Relaxed structures from a DFT study of Mn substituting for Cu at the metastable form of the Σ5 (310)[001] symmetric tilt grain boundary in θ-CuAl2

They can include metastable forms and reference structures, such as a clean host or a free molecule. Learned potentials proposed many of the starting structures, and made any amorphous part.

A periodic cell (Al64Cu31Mn, net moment 3 μB), relaxed in r2SCAN:
96
Lattice="12.0028 0 0 0 12.0028 0 0 0 9.5995" pbc="T T T"
Al 2.046 0.976 0.011
Al 11.029 2.055 0.01
Al 0.964 9.953 0.009
Al 9.947 11.044 0.01
Cu 5.997 0.005 1.198
Mn 12.001 0.004 1.2
Cu 3.019 3.03 1.198
Cu 8.973 3.03 1.198
Cu 5.999 6.007 1.198
Cu 12 6.006 1.197
Cu 3.02 8.984 1.197
Cu 8.974 8.986 1.199
Al 3.965 0.969 2.41
Al 9.945 0.973 2.384
Al 6.954 2.047 2.404
Al 0.962 2.058 2.388
Al 5.047 3.967 2.402
Al 11.032 3.976 2.41
Al 2.039 5.049 2.405
Al 8.039 5.059 2.402
Al 3.958 6.955 2.402
Al 9.957 6.965 2.404
Al 0.962 8.039 2.409
Al 6.947 8.047 2.403
Al 5.039 9.966 2.403
Al 11.031 9.956 2.386
Al 2.048 11.04 2.386
Al 8.029 11.044 2.41
Cu 5.997 0.005 3.603
Cu 11.996 0.005 3.614
Cu 2.998 3.002 3.595
Cu 9.001 3.007 3.595
Cu 5.997 6.007 3.601
Cu 11.998 6.007 3.603
Cu 2.995 9.004 3.594
Cu 8.998 9.01 3.596
Al 2.045 0.967 4.801
Al 8.05 0.962 4.793
Al 5.05 2.059 4.803
Al 11.036 2.056 4.805
Al 0.951 3.952 4.791
Al 6.955 3.963 4.797
Al 3.955 5.045 4.798
Al 9.948 5.057 4.803
Al 2.048 6.954 4.803
Al 8.041 6.966 4.799
Al 5.041 8.053 4.797
Al 11.044 8.061 4.794
Al 0.957 9.957 4.801
Al 6.944 9.956 4.802
Al 9.949 11.045 4.805
Al 3.945 11.052 4.79
Cu 5.997 0.005 5.997
Cu 11.999 0.005 5.998
Cu 3 3.01 5.998
Cu 8.992 3.01 5.997
Cu 5.998 6.007 5.998
Cu 12 6.005 5.997
Cu 3.001 9.003 5.997
Cu 8.993 9.004 5.998
Al 3.944 0.962 7.203
Al 9.948 0.968 7.193
Al 0.956 2.057 7.191
Al 6.944 2.057 7.192
Al 5.04 3.963 7.197
Al 11.041 3.953 7.201
Al 8.042 5.049 7.199
Al 2.049 5.059 7.191
Al 3.953 6.965 7.197
Al 9.948 6.955 7.192
Al 0.954 8.058 7.2
Al 6.958 8.051 7.197
Al 5.05 9.957 7.191
Al 11.038 9.956 7.194
Al 2.046 11.046 7.192
Al 8.051 11.053 7.205
Cu 5.995 0.006 8.392
Cu 12 0.005 8.383
Cu 2.994 3.008 8.4
Cu 8.996 3.004 8.4
Cu 5.997 6.008 8.395
Cu 11.999 6.006 8.391
Cu 3 9.011 8.399
Cu 9.003 9.007 8.401
Al 8.026 0.973 9.585
Al 5.042 2.05 9.592
Al 0.958 3.973 9.584
Al 6.945 3.967 9.592
Al 9.957 5.049 9.591
Al 3.959 5.058 9.593
Al 2.037 6.965 9.59
Al 8.038 6.957 9.594
Al 5.05 8.047 9.594
Al 11.034 8.039 9.585
Al 6.953 9.964 9.591
Al 3.965 11.043 9.585

A periodic cell (Al112Cu55Mn, net moment 3.1 μB), relaxed in r2SCAN with the first 24 atoms held:
168
Lattice="9.5995 0 0 -2.3999 9.4891 0 0 0 26.8257" pbc="T T T"
Al 3.6 2.923 0.104
Al 8.4 2.923 0.104
Al -1.199 8.609 0.603
Al 3.6 8.609 0.603
Al 1.2 2.203 1.254
Al 6 2.203 1.254
Cu 0.021 4.552 1.333
Cu 2.38 4.552 1.333
Cu 4.82 4.552 1.333
Cu 7.179 4.552 1.333
Al 3.6 0.436 1.421
Al 8.4 0.436 1.421
Al 1.2 6.786 1.358
Al 6 6.786 1.358
Al 1.2 6.831 25.486
Al 6 6.831 25.486
Al 1.2 3.562 25.773
Al 6 3.562 25.773
Cu 0.025 1.041 26.032
Cu 2.376 1.041 26.032
Cu 4.824 1.041 26.032
Cu 7.175 1.041 26.032
Al -1.199 5.928 26.422
Al 3.6 5.928 26.422
Al 3.589 2.86 2.872
Al 8.389 2.86 2.872
Al -1.203 6.095 2.888
Al 3.598 6.096 2.886
Cu -0.004 8.315 2.971
Cu 2.396 8.311 2.975
Cu 4.796 8.315 2.97
Cu 7.196 8.311 2.975
Al 1.188 0.972 3.522
Al 5.989 0.972 3.523
Al 5.991 4.267 3.55
Al 1.191 4.266 3.55
Al 1.185 6.72 4.631
Al 5.988 6.721 4.634
Al 3.588 0.325 4.711
Al 8.388 0.324 4.71
Cu -0.02 2.595 5.053
Cu 2.385 2.591 5.052
Cu 4.78 2.597 5.053
Cu 7.184 2.592 5.051
Al -1.219 4.841 5.294
Al 3.583 4.842 5.294
Al -1.212 8.024 5.278
Al 3.589 8.024 5.275
Al 1.174 0.931 6.543
Al 5.974 0.931 6.539
Al 1.177 4.172 6.657
Al 5.979 4.173 6.658
Cu -0.025 6.4 6.895
Cu 2.375 6.409 6.89
Cu 4.775 6.404 6.897
Cu 7.174 6.406 6.896
Al 1.168 8.638 7.129
Al 5.972 8.638 7.128
Al 3.572 2.36 7.271
Al 8.374 2.357 7.27
Al 3.569 4.77 8.478
Al 8.365 4.766 8.485
Al -1.231 7.984 8.47
Al 3.568 7.991 8.464
Cu -0.036 0.702 8.765
Cu 2.374 0.708 8.767
Cu 4.761 0.71 8.759
Cu 7.175 0.709 8.757
Al 1.169 2.951 9.05
Al 5.97 2.955 9.049
Al 1.17 6.112 9.14
Al 5.971 6.112 9.149
Al 1.174 8.54 10.326
Al 5.971 8.545 10.335
Al 8.36 2.201 10.446
Al 3.565 2.203 10.456
Cu -0.045 4.46 10.741
Cu 2.371 4.484 10.73
Cu 4.756 4.466 10.745
Cu 7.168 4.465 10.752
Al -1.23 6.776 10.828
Al 3.568 6.794 10.828
Al 1.172 0.362 10.933
Al 5.971 0.354 10.913
Al 1.168 2.691 12.072
Al 5.95 2.658 12.083
Al 1.161 5.894 12.38
Al 5.959 5.894 12.389
Cu -0.008 8.412 12.562
Cu 2.336 8.499 12.616
Cu 4.79 8.456 12.594
Cu 7.14 8.465 12.606
Al 3.559 3.625 12.985
Al 8.357 3.586 13.004
Al -1.238 6.586 13.52
Al 3.56 6.609 13.512
Al 3.54 0.906 13.995
Al 8.349 0.916 13.977
Cu -0.017 4.953 14.747
Cu 2.337 4.998 14.736
Cu 4.772 4.965 14.75
Cu 7.134 4.961 14.743
Al 1.15 7.339 14.652
Al 5.959 7.324 14.661
Al 1.2 2.739 14.776
Al 5.964 2.724 14.77
Al -1.244 9.07 14.78
Al 3.57 9.093 14.805
Al 3.543 3.407 16.291
Al 8.356 3.41 16.292
Al -1.237 6.645 16.29
Al 3.569 6.671 16.289
Mn 2.369 1.141 16.36
Cu -0.046 1.19 16.374
Cu 4.788 1.185 16.391
Cu 7.172 1.183 16.383
Al 1.17 5.248 16.964
Al 5.961 5.224 16.966
Al 1.181 8.501 16.981
Al 5.978 8.522 16.951
Al 1.208 2.765 18.043
Al 5.982 2.774 18.062
Al -1.205 9.164 18.143
Al 3.591 9.167 18.141
Cu -0.022 6.868 18.495
Cu 2.385 6.902 18.484
Cu 4.783 6.896 18.477
Cu 7.189 6.899 18.47
Al 3.559 1.464 18.686
Al 8.381 1.479 18.691
Al 8.39 4.633 18.709
Al 3.592 4.657 18.716
Al 1.192 8.551 19.98
Al 5.996 8.568 19.955
Al 1.183 5.308 20.085
Al 5.992 5.319 20.08
Cu -0.001 3.074 20.307
Cu 2.394 3.102 20.336
Cu 4.787 3.082 20.31
Cu 7.192 3.095 20.322
Al 5.996 0.861 20.546
Al 1.198 0.855 20.566
Al -1.214 7.139 20.697
Al 3.595 7.135 20.697
Al 3.598 1.505 21.889
Al 8.395 1.511 21.895
Al 3.6 4.726 21.91
Al 8.399 4.72 21.906
Cu -0.009 8.784 22.196
Cu 2.406 8.79 22.187
Cu 4.792 8.792 22.18
Cu 7.201 8.788 22.186
Al 1.197 6.542 22.469
Al 5.999 6.541 22.467
Al 1.196 3.384 22.574
Al 5.996 3.38 22.57
Al 1.2 0.95 23.762
Al 6 0.951 23.763
Al -1.204 7.296 23.879
Al 3.602 7.297 23.87
Al 3.603 2.709 24.245
Al 8.402 2.713 24.246
Cu -0.005 5.03 24.169
Cu 2.41 5.029 24.175
Cu 4.795 5.029 24.167
Cu 7.209 5.027 24.173
Al 1.203 9.152 24.347
Al 5.998 9.152 24.344

A periodic cell (Al112Cu55Mn, net moment 2.9 μB), relaxed in r2SCAN with the first 24 atoms held:
168
Lattice="9.5995 0 0 -2.3999 9.4891 0 0 0 26.8257" pbc="T T T"
Al 3.6 2.923 0.104
Al 8.4 2.923 0.104
Al -1.199 8.609 0.603
Al 3.6 8.609 0.603
Al 1.2 2.203 1.254
Al 6 2.203 1.254
Cu 0.021 4.552 1.333
Cu 2.38 4.552 1.333
Cu 4.82 4.552 1.333
Cu 7.179 4.552 1.333
Al 3.6 0.436 1.421
Al 8.4 0.436 1.421
Al 1.2 6.786 1.358
Al 6 6.786 1.358
Al 1.2 6.831 25.486
Al 6 6.831 25.486
Al 1.2 3.562 25.773
Al 6 3.562 25.773
Cu 0.025 1.041 26.032
Cu 2.376 1.041 26.032
Cu 4.824 1.041 26.032
Cu 7.175 1.041 26.032
Al -1.199 5.928 26.422
Al 3.6 5.928 26.422
Al 3.592 2.862 2.873
Al 8.393 2.863 2.873
Al -1.201 6.099 2.885
Al 3.6 6.098 2.885
Cu -0.001 8.318 2.976
Cu 2.398 8.314 2.973
Cu 4.797 8.318 2.974
Cu 7.198 8.315 2.97
Al 1.19 0.978 3.524
Al 5.99 0.978 3.525
Al 5.994 4.272 3.549
Al 1.194 4.271 3.551
Al 1.192 6.725 4.635
Al 5.995 6.726 4.63
Al 3.59 0.333 4.712
Al 8.393 0.333 4.706
Cu -0.016 2.602 5.057
Cu 2.389 2.602 5.055
Cu 4.786 2.602 5.056
Cu 7.19 2.603 5.056
Al 3.589 4.85 5.295
Al -1.202 4.854 5.294
Al -1.204 8.029 5.276
Al 3.595 8.032 5.272
Al 1.18 0.939 6.544
Al 5.981 0.94 6.541
Al 1.185 4.175 6.668
Al 5.989 4.189 6.656
Cu -0.002 6.407 6.914
Cu 2.388 6.422 6.884
Cu 4.788 6.403 6.891
Cu 7.194 6.42 6.886
Al 1.171 8.651 7.128
Al 5.995 8.652 7.119
Al 3.579 2.367 7.269
Al 8.386 2.376 7.279
Al 3.585 8.041 8.392
Al -1.195 4.785 8.494
Al 3.566 4.782 8.514
Al -1.218 7.992 8.472
Cu -0.024 0.73 8.763
Cu 2.375 0.705 8.767
Cu 4.767 0.733 8.768
Cu 7.19 0.719 8.76
Al 6.015 2.958 9.037
Al 1.219 2.998 9.102
Al 6.002 6.115 9.119
Al 1.221 6.118 9.169
Al 5.96 8.542 10.336
Al 3.577 2.263 10.389
Al 1.148 8.599 10.353
Al 8.392 2.194 10.471
Cu 4.825 4.479 10.741
Cu 7.205 4.461 10.739
Al 3.629 6.852 10.725
Cu -0.026 4.487 10.786
Al -1.322 6.816 10.834
Al 5.976 0.344 10.926
Al 1.12 0.36 10.938
Mn 2.441 4.522 10.903
Al 1.164 2.672 12.106
Al 6.003 2.665 12.062
Al 1.092 6.257 12.109
Al 6.013 5.894 12.379
Cu 4.753 8.378 12.614
Cu 7.109 8.434 12.631
Cu -0.036 8.518 12.643
Cu 2.335 8.502 12.658
Al 8.368 3.554 13.028
Al 3.573 3.434 13.073
Al 3.493 6.365 13.297
Al -1.223 6.571 13.536
Al 8.329 0.839 14.026
Al 3.537 0.841 14.107
Al 1.199 7.216 14.636
Cu 7.125 4.928 14.742
Al 5.893 7.256 14.652
Al 1.139 2.669 14.804
Al 5.943 2.686 14.777
Cu -0.041 4.913 14.789
Cu 2.329 4.889 14.767
Cu 4.763 4.929 14.751
Al 3.541 9.004 14.846
Al -1.267 9.031 14.859
Al 3.556 3.364 16.315
Al 8.329 3.381 16.329
Al -1.242 6.617 16.294
Al 3.554 6.608 16.262
Cu 2.345 1.14 16.427
Cu -0.059 1.159 16.401
Cu 4.751 1.16 16.414
Cu 7.145 1.154 16.39
Al 1.161 8.478 16.904
Al 5.952 8.494 16.93
Al 1.153 5.207 16.98
Al 5.949 5.215 16.966
Al 1.165 2.752 18.059
Al 5.961 2.76 18.056
Al -1.243 9.14 18.141
Al 3.551 9.145 18.13
Cu -0.036 6.886 18.477
Cu 2.369 6.879 18.466
Cu 4.76 6.888 18.474
Cu 7.164 6.88 18.469
Al 3.565 1.447 18.712
Al 8.358 1.451 18.7
Al 3.575 4.638 18.712
Al 8.369 4.639 18.722
Al 1.183 8.541 19.967
Al 5.981 8.545 19.963
Al 1.173 5.304 20.076
Al 5.972 5.309 20.08
Cu -0.02 3.07 20.319
Cu 2.381 3.081 20.321
Cu 4.781 3.077 20.322
Cu 7.179 3.079 20.321
Al 5.987 0.842 20.547
Al 1.19 0.842 20.551
Al -1.222 7.131 20.692
Al 3.579 7.129 20.692
Al 3.588 1.494 21.89
Al 8.384 1.496 21.892
Al 3.595 4.719 21.907
Al 8.393 4.718 21.905
Cu -0.014 8.776 22.187
Cu 2.399 8.781 22.187
Cu 4.786 8.777 22.184
Cu 7.198 8.782 22.186
Al 1.197 6.532 22.462
Al 5.997 6.532 22.465
Al 1.192 3.376 22.573
Al 5.992 3.377 22.575
Al 1.197 0.945 23.761
Al 5.997 0.946 23.761
Al -1.201 7.289 23.872
Al 3.6 7.289 23.871
Al 3.603 2.706 24.244
Al 8.402 2.707 24.244
Cu -0.006 5.027 24.17
Cu 2.408 5.023 24.171
Cu 4.793 5.027 24.172
Cu 7.208 5.023 24.17
Al 1.196 9.15 24.345
Al 5.995 9.151 24.344

A periodic cell (Al112Cu55Mn, net moment 3 μB), relaxed in r2SCAN with the first 24 atoms held:
168
Lattice="9.5995 0 0 -2.3999 9.4891 0 0 0 26.8257" pbc="T T T"
Al 3.6 2.923 0.104
Al 8.4 2.923 0.104
Al -1.199 8.609 0.603
Al 3.6 8.609 0.603
Al 1.2 2.203 1.254
Al 6 2.203 1.254
Cu 0.021 4.552 1.333
Cu 2.38 4.552 1.333
Cu 4.82 4.552 1.333
Cu 7.179 4.552 1.333
Al 3.6 0.436 1.421
Al 8.4 0.436 1.421
Al 1.2 6.786 1.358
Al 6 6.786 1.358
Al 1.2 6.831 25.486
Al 6 6.831 25.486
Al 1.2 3.562 25.773
Al 6 3.562 25.773
Cu 0.025 1.041 26.032
Cu 2.376 1.041 26.032
Cu 4.824 1.041 26.032
Cu 7.175 1.041 26.032
Al -1.199 5.928 26.422
Al 3.6 5.928 26.422
Al 3.575 2.865 2.874
Al 8.375 2.864 2.874
Al -1.204 6.103 2.885
Al 3.594 6.103 2.885
Cu -0.016 8.328 2.971
Cu 2.384 8.317 2.979
Cu 4.783 8.328 2.974
Cu 7.183 8.314 2.975
Al 1.163 0.983 3.527
Al 5.964 0.986 3.53
Al 1.176 4.279 3.55
Al 5.974 4.28 3.552
Al 1.16 6.734 4.634
Al 5.957 6.735 4.636
Al 3.566 0.34 4.715
Al 8.366 0.339 4.714
Cu -0.049 2.617 5.057
Cu 2.356 2.605 5.054
Cu 4.75 2.619 5.06
Cu 7.154 2.606 5.058
Al 3.547 4.865 5.3
Al 8.344 4.861 5.298
Al -1.241 8.043 5.274
Al 3.557 8.052 5.282
Al 1.128 0.951 6.546
Al 5.926 0.959 6.561
Al 1.142 4.205 6.647
Al 5.942 4.198 6.664
Cu -0.07 6.431 6.899
Cu 2.33 6.443 6.891
Cu 4.731 6.433 6.905
Cu 7.129 6.436 6.896
Al 1.129 8.672 7.143
Al 5.92 8.673 7.14
Al 3.533 2.383 7.278
Al 8.332 2.382 7.274
Al 3.5 4.804 8.476
Al 8.295 4.796 8.484
Al -1.282 8.015 8.469
Al 3.521 8.034 8.463
Cu -0.092 0.728 8.766
Cu 2.323 0.734 8.77
Cu 4.713 0.75 8.8
Cu 7.113 0.755 8.796
Al 1.1 2.979 9.024
Al 5.892 3.006 9.071
Al 1.107 6.146 9.14
Al 5.912 6.164 9.154
Al 3.5 2.244 10.446
Al 8.285 2.265 10.414
Al 1.153 8.578 10.352
Al 5.898 8.597 10.36
Cu -0.129 4.502 10.741
Cu 2.275 4.47 10.714
Cu 7.088 4.501 10.761
Cu 4.663 4.55 10.753
Al -1.265 6.819 10.823
Al 3.482 6.846 10.808
Al 1.119 0.314 10.915
Al 5.905 0.51 11.013
Al 0.999 2.632 12.017
Al 5.785 2.863 12.233
Al 5.92 6.138 12.208
Al 1.144 5.978 12.306
Cu 7.126 8.449 12.643
Cu -0.023 8.452 12.614
Cu 2.337 8.457 12.618
Cu 4.772 8.55 12.627
Al 3.287 3.52 12.925
Al 8.3 3.565 13.011
Al -1.238 6.532 13.494
Al 3.573 6.58 13.485
Al 3.601 0.856 14.029
Al 8.417 0.89 14.05
Mn 4.899 4.765 14.447
Al 1.174 7.268 14.647
Al 1.218 2.661 14.75
Cu 0.044 4.912 14.717
Cu 2.39 4.924 14.742
Al 5.965 7.206 14.657
Cu 7.254 4.903 14.827
Al -1.21 9.017 14.841
Al 6.136 2.625 14.908
Al 3.598 9.024 14.858
Al 3.666 6.511 16.24
Al 3.683 3.37 16.258
Al 8.492 3.353 16.349
Al -1.166 6.609 16.293
Cu 0.049 1.134 16.404
Cu 4.839 1.112 16.421
Cu 2.445 1.153 16.384
Cu 7.253 1.11 16.456
Al 5.987 5.165 16.919
Al 1.23 8.472 16.936
Al 6.044 8.462 16.922
Al 1.226 5.196 16.956
Al 1.243 2.743 18.046
Al 6.044 2.725 18.071
Al -1.162 9.13 18.132
Al 3.636 9.103 18.148
Cu 2.438 6.853 18.449
Cu 4.827 6.85 18.453
Cu 7.224 6.849 18.462
Cu 0.027 6.865 18.47
Al 3.631 1.436 18.693
Al 8.447 1.423 18.724
Al 3.623 4.601 18.691
Al 8.424 4.624 18.72
Al 1.225 8.524 19.957
Al 6.025 8.513 19.962
Al 1.234 5.293 20.076
Al 6.018 5.287 20.073
Cu 0.029 3.065 20.317
Cu 2.427 3.059 20.314
Cu 4.826 3.06 20.314
Cu 7.228 3.063 20.328
Al 1.226 0.827 20.545
Al 6.027 0.829 20.547
Al -1.176 7.114 20.688
Al 3.622 7.114 20.679
Al 3.626 1.484 21.889
Al 8.427 1.481 21.89
Al -1.179 4.707 21.906
Al 3.62 4.706 21.902
Cu 0.013 8.769 22.183
Cu 2.424 8.767 22.181
Cu 4.811 8.765 22.181
Cu 7.224 8.764 22.183
Al 1.213 6.523 22.461
Al 6.011 6.518 22.458
Al 1.217 3.367 22.57
Al 6.016 3.37 22.573
Al 1.21 0.937 23.759
Al 6.01 0.937 23.759
Al -1.185 7.281 23.87
Al 3.613 7.281 23.869
Al 3.609 2.702 24.242
Al 8.405 2.7 24.242
Cu 0.003 5.018 24.167
Cu 2.417 5.019 24.169
Cu 4.803 5.02 24.169
Cu 7.217 5.021 24.173
Al 1.21 9.148 24.342
Al 6.008 9.149 24.341

A periodic cell (Al112Cu55Mn, net moment 3.1 μB), relaxed in r2SCAN with the first 24 atoms held:
168
Lattice="9.5995 0 0 -2.3999 9.4891 0 0 0 26.8257" pbc="T T T"
Al 3.6 2.923 0.104
Al 8.4 2.923 0.104
Al -1.199 8.609 0.603
Al 3.6 8.609 0.603
Al 1.2 2.203 1.254
Al 6 2.203 1.254
Cu 0.021 4.552 1.333
Cu 2.38 4.552 1.333
Cu 4.82 4.552 1.333
Cu 7.179 4.552 1.333
Al 3.6 0.436 1.421
Al 8.4 0.436 1.421
Al 1.2 6.786 1.358
Al 6 6.786 1.358
Al 1.2 6.831 25.486
Al 6 6.831 25.486
Al 1.2 3.562 25.773
Al 6 3.562 25.773
Cu 0.025 1.041 26.032
Cu 2.376 1.041 26.032
Cu 4.824 1.041 26.032
Cu 7.175 1.041 26.032
Al -1.199 5.928 26.422
Al 3.6 5.928 26.422
Al 3.586 2.861 2.869
Al 8.386 2.858 2.87
Al -1.203 6.091 2.89
Al 3.597 6.092 2.888
Cu -0.007 8.313 2.968
Cu 2.393 8.305 2.974
Cu 4.793 8.31 2.97
Cu 7.193 8.304 2.977
Al 1.181 0.966 3.518
Al 5.984 0.965 3.518
Al 1.188 4.261 3.548
Al 5.989 4.265 3.55
Al 1.18 6.713 4.632
Al 5.982 6.712 4.638
Al 3.582 0.318 4.707
Al 8.384 0.317 4.708
Cu -0.025 2.586 5.048
Cu 2.378 2.585 5.049
Cu 4.775 2.589 5.042
Cu 7.179 2.587 5.051
Al 3.578 4.83 5.294
Al 8.375 4.833 5.296
Al -1.217 8.013 5.278
Al 3.583 8.007 5.276
Al 1.168 0.921 6.536
Al 5.969 0.921 6.521
Al 1.167 4.161 6.657
Al 5.972 4.154 6.665
Cu -0.036 6.388 6.898
Cu 2.366 6.389 6.891
Cu 4.769 6.38 6.905
Cu 7.166 6.391 6.907
Al 1.159 8.621 7.122
Al 5.969 8.62 7.117
Al 8.368 2.347 7.266
Al 3.565 2.354 7.259
Al 8.343 4.744 8.496
Al 3.546 4.755 8.501
Al -1.231 7.974 8.478
Al 3.566 7.965 8.456
Cu 4.752 0.701 8.717
Cu 7.169 0.686 8.737
Cu -0.044 0.695 8.757
Cu 2.365 0.698 8.755
Al 1.145 2.945 9.054
Al 5.938 2.931 9.062
Al 1.143 6.083 9.143
Al 5.944 6.084 9.168
Al 1.157 8.526 10.311
Al 5.976 8.521 10.334
Al 3.535 2.167 10.459
Al 8.345 2.182 10.451
Al 5.978 0.323 10.848
Cu 2.336 4.442 10.751
Cu 4.719 4.449 10.773
Cu 7.133 4.419 10.763
Cu -0.075 4.466 10.768
Al -1.289 6.759 10.835
Al 1.151 0.361 10.927
Al 3.523 6.803 10.858
Al 5.887 2.593 12.111
Al 1.116 2.672 12.095
Al 1.167 6.01 12.311
Al 5.954 5.844 12.421
Cu 7.134 8.444 12.617
Cu -0.043 8.474 12.609
Mn 2.329 8.54 12.614
Cu 4.8 8.472 12.618
Al 3.521 3.631 13.007
Al 8.297 3.578 13.007
Al -1.232 6.572 13.517
Al 3.556 6.604 13.543
Al 8.372 0.898 14.024
Al 3.586 0.927 14.064
Cu -0.007 4.946 14.735
Al 1.174 7.318 14.656
Al 5.972 7.303 14.671
Al 1.187 2.717 14.787
Al 5.972 2.735 14.804
Cu 2.347 4.959 14.783
Cu 4.781 4.968 14.764
Cu 7.147 4.957 14.769
Al -1.242 9.064 14.842
Al 3.551 9.082 14.859
Al 3.574 3.412 16.324
Al 8.38 3.418 16.319
Al -1.216 6.645 16.288
Al 3.583 6.648 16.312
Cu -0.021 1.2 16.4
Cu 2.382 1.182 16.393
Cu 4.782 1.217 16.445
Cu 7.178 1.193 16.398
Al 1.186 8.532 16.947
Al 5.981 8.536 16.942
Al 1.168 5.243 16.976
Al 5.977 5.24 16.983
Al 1.183 2.785 18.059
Al 5.985 2.795 18.074
Al -1.217 9.183 18.14
Al 3.585 9.182 18.141
Cu -0.016 6.915 18.475
Cu 2.389 6.911 18.488
Cu 4.787 6.918 18.485
Cu 7.19 6.915 18.476
Al 3.583 1.486 18.712
Al 8.384 1.483 18.701
Al 3.592 4.668 18.727
Al 8.389 4.665 18.722
Al 1.197 8.574 19.969
Al 5.998 8.578 19.968
Al 1.186 5.329 20.082
Al 5.993 5.331 20.081
Cu -0.005 3.096 20.324
Cu 2.394 3.105 20.322
Cu 4.795 3.1 20.333
Cu 7.195 3.103 20.325
Al 1.202 0.867 20.554
Al 6.003 0.867 20.56
Al -1.204 7.149 20.694
Al 3.597 7.148 20.701
Al 3.599 1.512 21.892
Al 8.401 1.514 21.892
Al -1.197 4.736 21.91
Al 3.603 4.735 21.914
Cu -0.004 8.795 22.185
Cu 2.408 8.797 22.19
Cu 4.796 8.795 22.188
Cu 7.208 8.797 22.188
Al 1.202 6.547 22.47
Al 6.002 6.548 22.47
Al 1.198 3.388 22.576
Al 5.998 3.387 22.579
Al 1.202 0.956 23.764
Al 6.002 0.955 23.764
Al -1.195 7.301 23.874
Al 3.605 7.3 23.873
Al 3.601 2.714 24.246
Al 8.402 2.714 24.246
Cu -0.005 5.034 24.174
Cu 2.41 5.03 24.173
Cu 4.795 5.033 24.175
Cu 7.21 5.031 24.171
Al 1.199 9.153 24.346
Al 6.001 9.153 24.346
